Relaxed crystal structures

Sr8V8O23 (I4/mmm), relaxed in r2SCAN:
{"group": "I4/mmm", "cell": {"a": 10.92, "c": 7.698}, "sites": [["Sr", "8i", 0.258, 0, 0], ["Sr", "8j", 0.2437, 0.5, 0], ["V", "4e", 0, 0, 0.266], ["V", "8f", 0.25, 0.25, 0.25], ["V", "4d", 0, 0.5, 0.25], ["O", "2b", 0, 0, 0.5], ["O", "16m", 0.1204, 0.1204, 0.2259], ["O", "8h", 0.2615, 0.2615, 0], ["O", "16k", 0.1269, 0.6269, 0.25], ["O", "4c", 0, 0.5, 0]]}

SrVO3 (P63/mmc), relaxed in r2SCAN:
{"group": "P6_3/mmc", "cell": {"a": 5.494, "c": 9.142}, "sites": [["Sr", "2a", 0, 0, 0], ["Sr", "2c", "1/3", "2/3", 0.25], ["V", "4f", "1/3", "2/3", 0.6118], ["O", "6g", 0.5, 0, 0], ["O", "6h", 0.8215, 0.643, 0.25]]}

SrVO3 (P63/mmc), relaxed in r2SCAN:
{"group": "P6_3/mmc", "cell": {"a": 5.461, "c": 17.918}, "sites": [["Sr", "2a", 0, 0, 0], ["Sr", "4f", "1/3", "2/3", 0.1332], ["Sr", "2d", "1/3", "2/3", 0.75], ["V", "4e", 0, 0, 0.1782], ["V", "4f", "1/3", "2/3", 0.5598], ["O", "6g", 0.5, 0, 0], ["O", "12k", 0.8331, 0.6662, 0.1227], ["O", "6h", 0.1557, 0.3114, 0.25]]}

SrVO3 (P63/mmc), relaxed in r2SCAN:
{"group": "P6_3/mmc", "cell": {"a": 5.493, "c": 13.472}, "sites": [["Sr", "2b", 0, 0, 0.25], ["Sr", "4f", "1/3", "2/3", 0.0996], ["V", "2a", 0, 0, 0], ["V", "4f", "1/3", "2/3", 0.8478], ["O", "6h", 0.5124, 0.0248, 0.25], ["O", "12k", 0.832, 0.664, 0.0821]]}

SrVO3 (R-3m), relaxed in r2SCAN:
{"group": "R-3m", "cell": {"a": 5.471, "c": 40.591}, "sites": [["Sr", "3a", 0, 0, 0], ["Sr", "6c", 0, 0, 0.3927], ["Sr", "6c", 0, 0, 0.2236], ["Sr", "3b", 0, 0, 0.5], ["V", "6c", 0, 0, 0.3071], ["V", "6c", 0, 0, 0.0786], ["V", "6c", 0, 0, 0.1416], ["O", "9e", 0.5, 0, 0], ["O", "18h", 0.833, 0.167, 0.0541], ["O", "18h", 0.1553, 0.8447, 0.1102], ["O", "9d", 0.5, 0, 0.5]]}

Sr3Cr4O12 (Im-3m), relaxed in PBEsol:
{"group": "Im-3m", "cell": {"a": 7.448}, "sites": [["Sr", "6b", 0, 0.5, 0.5], ["Cr", "8c", 0.25, 0.25, 0.25], ["O", "24h", 0, 0.2527, 0.2527]]}

SrVO3 (P-3m1), relaxed in r2SCAN:
{"group": "P-3m1", "cell": {"a": 5.469, "c": 15.764}, "sites": [["Sr", "1a", 0, 0, 0], ["Sr", "2d", "1/3", "2/3", 0.8534], ["Sr", "2c", 0, 0, 0.2779], ["Sr", "2d", "1/3", "2/3", 0.4319], ["V", "2d", "1/3", "2/3", 0.0646], ["V", "2d", "1/3", "2/3", 0.2268], ["V", "2d", "1/3", "2/3", 0.6389], ["V", "1b", 0, 0, 0.5], ["O", "3e", 0.5, 0, 0], ["O", "6i", 0.1781, 0.8219, 0.1455], ["O", "6i", 0.5002, 0.4998, 0.29], ["O", "6i", 0.8339, 0.1661, 0.4302]]}
